Relaxed structures: R-3m RbTbS2(10-14) on P-3m1 ZrSe2(0001)

4 cells of RbTbS2(10-14) on 12 of ZrSe2(0001), with [12-3-1] along [5-4-10]; the film is strained by +2.8% and +0.3% in the plane and −0.4% along its normal. The learned potential PET-MAD placed the film on the substrate, for up to three pairs of terminations. DFT then relaxed up to 6 Å on each side of the interface, with the rest of the substrate held and the rest of the film rigid, and the same atoms of each slab alone.

The interface (28 Rb, 56 S, 96 Se, 28 Tb and 48 Zr atoms), relaxed in r2SCAN+rVV10:
256
Lattice="-1.898 9.862 0 -15.1836 0 0 0 0 57.6" pbc="T T F"
Se -13.284 1.095 7.296
Se -9.488 1.095 7.296
Se -5.692 1.095 7.296
Se -1.897 1.095 7.296
Se -15.182 4.383 7.296
Se -11.386 4.383 7.296
Se -7.59 4.383 7.296
Se -3.795 4.383 7.296
Se -13.284 7.67 7.296
Se -9.488 7.67 7.296
Se -5.692 7.67 7.296
Se -1.896 7.67 7.296
Zr -13.291 3.279 8.858
Zr -9.495 3.279 8.858
Zr -5.699 3.279 8.858
Zr -1.903 3.279 8.858
Zr -15.189 6.566 8.858
Zr -11.393 6.566 8.858
Zr -7.597 6.566 8.858
Zr -3.801 6.566 8.858
Zr -13.291 9.853 8.858
Zr -9.495 9.853 8.858
Zr -5.699 9.853 8.858
Zr -1.903 9.853 8.858
Se -15.185 2.193 10.416
Se -11.389 2.193 10.416
Se -7.593 2.193 10.416
Se -3.797 2.193 10.416
Se -13.287 5.48 10.416
Se -9.491 5.48 10.416
Se -5.695 5.48 10.416
Se -1.899 5.48 10.416
Se -15.185 8.768 10.416
Se -11.389 8.768 10.416
Se -7.593 8.768 10.416
Se -3.797 8.768 10.416
Se -13.286 1.096 13.434
Se -9.49 1.096 13.434
Se -5.694 1.096 13.434
Se -1.898 1.096 13.434
Se -15.184 4.383 13.434
Se -11.388 4.383 13.434
Se -7.592 4.383 13.434
Se -3.796 4.383 13.434
Se -13.286 7.671 13.434
Se -9.49 7.671 13.434
Se -5.694 7.671 13.434
Se -1.898 7.671 13.434
Zr -11.388 0 15.002
Zr -7.592 0 15.002
Zr -3.796 0 15.002
Zr 0 0 15.002
Zr -13.286 3.287 15.002
Zr -9.49 3.287 15.002
Zr -5.694 3.287 15.002
Zr -1.898 3.287 15.002
Zr -15.184 6.575 15.002
Zr -11.388 6.575 15.002
Zr -7.592 6.575 15.002
Zr -3.796 6.575 15.002
Se -15.184 2.192 16.569
Se -11.388 2.192 16.569
Se -7.592 2.192 16.569
Se -3.796 2.192 16.569
Se -13.286 5.479 16.569
Se -9.49 5.479 16.569
Se -5.694 5.479 16.569
Se -1.898 5.479 16.569
Se -15.184 8.766 16.569
Se -11.388 8.766 16.569
Se -7.592 8.766 16.569
Se -3.796 8.766 16.569
Se -13.286 1.096 19.627
Se -9.49 1.096 19.627
Se -5.694 1.096 19.627
Se -1.898 1.096 19.627
Se -15.184 4.383 19.627
Se -11.388 4.383 19.627
Se -7.592 4.383 19.627
Se -3.796 4.383 19.627
Se -13.286 7.671 19.627
Se -9.49 7.671 19.627
Se -5.694 7.671 19.627
Se -1.898 7.671 19.627
Zr -11.388 0 21.194
Zr -7.592 0 21.194
Zr -3.796 0 21.194
Zr 0 0 21.194
Zr -13.286 3.287 21.194
Zr -9.49 3.287 21.194
Zr -5.694 3.287 21.194
Zr -1.898 3.287 21.194
Zr -15.184 6.575 21.194
Zr -11.388 6.575 21.194
Zr -7.592 6.575 21.194
Zr -3.796 6.575 21.194
Se -15.184 2.192 22.762
Se -11.388 2.192 22.762
Se -7.592 2.192 22.762
Se -3.796 2.192 22.762
Se -13.286 5.479 22.762
Se -9.49 5.479 22.762
Se -5.694 5.479 22.762
Se -1.898 5.479 22.762
Se -15.184 8.766 22.762
Se -11.388 8.766 22.762
Se -7.592 8.766 22.762
Se -3.796 8.766 22.762
Se -13.274 1.125 25.777
Se -9.498 1.087 25.77
Se -5.675 1.089 25.792
Se -1.903 1.117 25.814
Se -15.188 4.387 25.814
Se -11.374 4.39 25.782
Se -7.584 4.388 25.779
Se -3.783 4.364 25.811
Se -13.278 7.66 25.787
Se -9.476 7.666 25.773
Se -5.673 7.679 25.799
Se -1.885 7.665 25.795
Zr -15.153 0.007 27.329
Zr -13.268 3.309 27.348
Zr -9.466 3.272 27.335
Zr -11.37 6.586 27.347
Zr -7.58 6.581 27.337
Zr -3.783 6.554 27.349
Zr -13.281 9.851 27.335
Zr -7.602 0.005 27.355
Zr -3.806 0.005 27.366
Zr -5.719 3.273 27.361
Zr -1.894 3.295 27.397
Zr -15.171 6.582 27.372
Se -15.17 2.196 28.927
Se -11.379 2.182 28.914
Se -7.595 2.19 28.909
Se -13.263 5.49 28.934
Se -9.471 5.479 28.922
Se -5.67 5.47 28.906
Se -15.176 8.774 28.911
Se -11.382 8.771 28.915
Se -7.598 8.758 28.929
Se -3.777 8.773 28.887
Se -3.811 2.187 28.983
Se -1.889 5.485 28.964
Rb -13.66 1.157 31.924
Rb -10.364 3.659 31.965
Rb -7.086 6.133 31.985
S -10.472 0.118 32.072
S -7.146 2.589 32.066
S -3.845 5.04 32.074
S -15.69 7.51 32.075
Rb -3.714 8.522 32.193
S -1.663 2.102 32.431
Tb -4.423 2.396 32.375
S -13.549 4.564 32.438
Tb -1.145 4.869 32.394
S -10.228 7.05 32.431
Tb -12.999 7.33 32.424
S -6.9 9.505 32.447
Tb -9.68 9.795 32.428
S -4.403 2.331 35.038
S -1.091 4.8 35.045
S -12.948 7.259 35.057
S -9.631 9.731 35.059
Rb -10.915 0.868 35.189
Tb -1.623 2.03 35.18
Rb -7.584 3.33 35.19
Tb -13.49 4.48 35.181
Rb -4.276 5.767 35.2
Tb -10.164 6.949 35.186
Rb -16.121 8.258 35.202
Tb -6.843 9.429 35.189
S -14.062 1.766 35.383
S -10.739 4.235 35.382
S -7.42 6.703 35.384
S -4.098 9.166 35.406
S -1.653 2.072 37.958
S -13.515 4.538 37.958
S -10.193 7.003 37.958
S -6.872 9.469 37.958
Rb -8.15 0.551 38.175
Tb -14.084 1.78 38.174
Rb -4.829 3.016 38.175
Tb -10.762 4.246 38.174
Rb -1.507 5.482 38.175
Tb -7.441 6.711 38.174
Rb -13.37 7.947 38.175
Tb -4.12 9.177 38.174
S -11.329 1.492 38.391
S -8.007 3.958 38.391
S -4.686 6.423 38.391
S -16.548 8.889 38.391
S -14.098 1.778 40.942
S -10.776 4.243 40.942
S -7.455 6.709 40.942
S -4.133 9.174 40.942
Rb -5.412 0.256 41.159
Tb -11.345 1.486 41.158
Rb -2.09 2.722 41.159
Tb -8.024 3.951 41.158
Rb -13.953 5.187 41.159
Tb -4.703 6.417 41.158
Rb -10.631 7.653 41.159
Tb -16.565 8.882 41.158
S -8.59 1.198 41.375
S -5.269 3.663 41.375
S -1.947 6.129 41.375
S -13.809 8.594 41.375
S -11.359 1.483 43.926
S -8.038 3.949 43.926
S -4.716 6.414 43.926
S -16.579 8.88 43.926
Tb -8.607 1.191 44.142
Rb -14.536 2.427 44.143
Tb -5.286 3.657 44.142
Rb -11.214 4.893 44.143
Tb -1.964 6.123 44.142
Rb -7.893 7.358 44.143
Tb -13.826 8.588 44.142
Rb -4.571 9.824 44.143
S -5.852 0.903 44.359
S -2.53 3.369 44.359
S -14.393 5.834 44.359
S -11.071 8.3 44.359
S -8.617 1.204 46.923
S -5.295 3.67 46.923
S -1.974 6.135 46.923
S -13.836 8.601 46.923
Tb -5.878 0.953 47.132
Rb -11.761 2.118 47.134
Tb -2.557 3.419 47.132
Rb -8.44 4.584 47.134
Tb -14.419 5.884 47.132
Rb -5.118 7.049 47.134
Tb -11.097 8.35 47.132
Rb -16.98 9.515 47.134
S -3.091 0.649 47.231
S -14.954 3.115 47.231
S -11.632 5.58 47.231
S -8.311 8.046 47.231
Tb -3.027 0.542 49.859
S -5.808 0.858 49.877
Tb -14.89 3.008 49.859
S -2.486 3.324 49.877
Tb -11.568 5.473 49.859
S -14.348 5.789 49.877
Tb -8.247 7.939 49.859
S -11.027 8.255 49.877
S -0.351 0.398 50.279
Rb -8.995 1.824 50.303
S -12.213 2.864 50.279
Rb -5.673 4.29 50.303
S -8.892 5.329 50.279
Rb -2.352 6.755 50.303
S -5.571 7.795 50.279
Rb -14.214 9.22 50.303

The strained slab of R-3m RbTbS2(10-14) alone (28 Rb, 56 S and 28 Tb atoms), relaxed in r2SCAN+rVV10:
112
Lattice="-1.898 9.862 0 -15.1836 0 0 0 0 32" pbc="T T F"
Rb -13.691 1.178 6.84
Rb -10.369 3.644 6.846
Rb -7.049 6.11 6.839
Rb -3.726 8.575 6.843
S -10.482 0.141 6.891
S -7.161 2.607 6.892
S -3.839 5.071 6.892
S -15.701 7.537 6.891
S -1.692 2.135 7.275
Tb -4.478 2.449 7.297
S -13.554 4.601 7.275
Tb -1.156 4.914 7.298
S -10.232 7.067 7.275
Tb -13.019 7.38 7.298
S -6.912 9.532 7.274
Tb -9.698 9.845 7.298
S -4.414 2.349 9.924
S -1.093 4.815 9.924
S -12.955 7.28 9.924
S -9.633 9.747 9.925
Rb -10.918 0.88 10.037
Tb -1.626 2.035 10.029
Rb -7.595 3.344 10.04
Tb -13.489 4.502 10.029
Rb -4.279 5.8 10.04
Tb -10.167 6.968 10.029
Rb -16.139 8.272 10.038
Tb -6.845 9.433 10.028
S -14.066 1.784 10.227
S -10.744 4.25 10.227
S -7.424 6.715 10.227
S -4.102 9.18 10.227
S -1.656 2.09 12.805
S -13.518 4.555 12.805
S -10.197 7.021 12.805
S -6.875 9.486 12.805
Rb -8.154 0.568 13.021
Tb -14.087 1.798 13.021
Rb -4.832 3.034 13.021
Tb -10.766 4.263 13.021
Rb -1.511 5.499 13.021
Tb -7.445 6.729 13.021
Rb -13.373 7.965 13.021
Tb -4.123 9.194 13.021
S -11.332 1.51 13.237
S -8.011 3.975 13.237
S -4.689 6.441 13.237
S -16.551 8.906 13.237
S -14.101 1.795 15.789
S -10.78 4.261 15.789
S -7.459 6.726 15.789
S -4.137 9.192 15.789
Rb -5.415 0.274 16.006
Tb -11.349 1.503 16.005
Rb -2.094 2.739 16.006
Tb -8.028 3.969 16.005
Rb -13.956 5.205 16.006
Tb -4.706 6.434 16.005
Rb -10.635 7.67 16.006
Tb -16.568 8.9 16.005
S -8.594 1.215 16.222
S -5.272 3.681 16.222
S -1.951 6.146 16.222
S -13.813 8.612 16.222
S -11.363 1.501 18.773
S -8.041 3.966 18.773
S -4.72 6.432 18.773
S -16.582 8.897 18.773
Tb -8.611 1.209 18.989
Rb -14.539 2.445 18.99
Tb -5.289 3.674 18.989
Rb -11.218 4.91 18.99
Tb -1.968 6.14 18.989
Rb -7.896 7.376 18.99
Tb -13.83 8.605 18.989
Rb -4.575 9.841 18.99
S -5.855 0.921 19.206
S -2.534 3.386 19.206
S -14.396 5.852 19.206
S -11.075 8.317 19.206
S -8.62 1.222 21.77
S -5.299 3.687 21.77
S -1.977 6.153 21.77
S -13.84 8.618 21.77
Tb -5.882 0.971 21.979
Rb -11.765 2.136 21.981
Tb -2.56 3.436 21.979
Rb -8.443 4.601 21.981
Tb -14.422 5.902 21.979
Rb -5.122 7.067 21.981
Tb -11.101 8.367 21.979
Rb -16.984 9.532 21.981
S -3.095 0.666 22.078
S -14.957 3.132 22.078
S -11.636 5.598 22.078
S -8.314 8.063 22.078
Tb -3.031 0.56 24.706
S -5.811 0.876 24.724
Tb -14.893 3.025 24.706
S -2.49 3.341 24.724
Tb -11.572 5.491 24.706
S -14.352 5.807 24.724
Tb -8.25 7.956 24.706
S -11.03 8.272 24.724
S -0.355 0.416 25.126
S -12.217 2.881 25.126
S -8.896 5.347 25.126
S -5.574 7.812 25.126
Rb -8.998 1.841 25.15
Rb -5.677 4.307 25.15
Rb -2.355 6.772 25.15
Rb -14.217 9.238 25.15
